Relaxed structures from a DFT study of the reaction MoCl5* → MoCl4* + Cl* on Mo(110) precovered with 10.7 H per nm²

They can include metastable forms and reference structures, such as a clean host or a free molecule. Learned potentials proposed many of the starting structures, and made any amorphous part.

A slab (H12Mo64), relaxed in rev-vdW-DF2 with the first 32 atoms held:
76
Lattice="10.9074 0 0 -3.6358 10.2836 0 0 0 25" pbc="T T F"
Mo 0 0 6
Mo 2.727 0 6
Mo 5.454 0 6
Mo 8.181 0 6
Mo -0.909 2.571 6
Mo 1.818 2.571 6
Mo 4.545 2.571 6
Mo 7.272 2.571 6
Mo -1.818 5.142 6
Mo 0.909 5.142 6
Mo 3.636 5.142 6
Mo 6.363 5.142 6
Mo -2.727 7.713 6
Mo 0 7.713 6
Mo 2.727 7.713 6
Mo 5.454 7.713 6
Mo 0.909 1.285 8.226
Mo 3.636 1.285 8.226
Mo 6.363 1.285 8.226
Mo 9.089 1.285 8.226
Mo 0 3.856 8.226
Mo 2.727 3.856 8.226
Mo 5.454 3.856 8.226
Mo 8.181 3.856 8.226
Mo -0.909 6.427 8.226
Mo 1.818 6.427 8.226
Mo 4.545 6.427 8.226
Mo 7.272 6.427 8.226
Mo -1.818 8.998 8.226
Mo 0.909 8.998 8.226
Mo 3.636 8.998 8.226
Mo 6.363 8.998 8.226
Mo 8.176 7.704 10.435
Mo -0.897 2.566 10.463
Mo 1.829 2.567 10.462
Mo 4.548 2.57 10.461
Mo 7.285 2.573 10.457
Mo -1.812 5.145 10.461
Mo 0.914 5.136 10.46
Mo 3.635 5.141 10.466
Mo 6.364 5.14 10.46
Mo 0.002 7.712 10.473
Mo 2.731 7.708 10.463
Mo 5.458 7.704 10.455
Mo -3.628 10.273 10.463
Mo -0.904 10.28 10.459
Mo 1.827 10.274 10.462
Mo 4.559 10.276 10.458
Mo 0.969 1.269 12.646
Mo 6.432 1.273 12.646
Mo 8.198 3.841 12.624
Mo -0.933 6.431 12.6
Mo 4.571 6.414 12.631
Mo 7.29 6.413 12.622
Mo -1.803 8.955 12.615
Mo 3.689 8.956 12.64
Mo 6.416 8.969 12.629
Mo 9.14 1.245 12.665
Mo 3.693 1.277 12.671
Mo 2.747 3.815 12.67
Mo 5.486 3.818 12.665
Mo 0.001 3.859 12.664
Mo 1.832 6.42 12.658
Mo 0.915 8.998 12.661
H 7.705 0.341 13.74
H 10.448 0.334 13.742
H 5.058 0.422 13.715
H 9.471 2.939 13.737
H 0.36 5.533 13.72
H 3.126 5.497 13.719
H 5.872 5.507 13.724
H 2.213 8.069 13.742
H -0.535 9.932 13.692
H 1.274 2.935 13.757
H 4.012 2.943 13.786
H 6.763 2.929 13.754
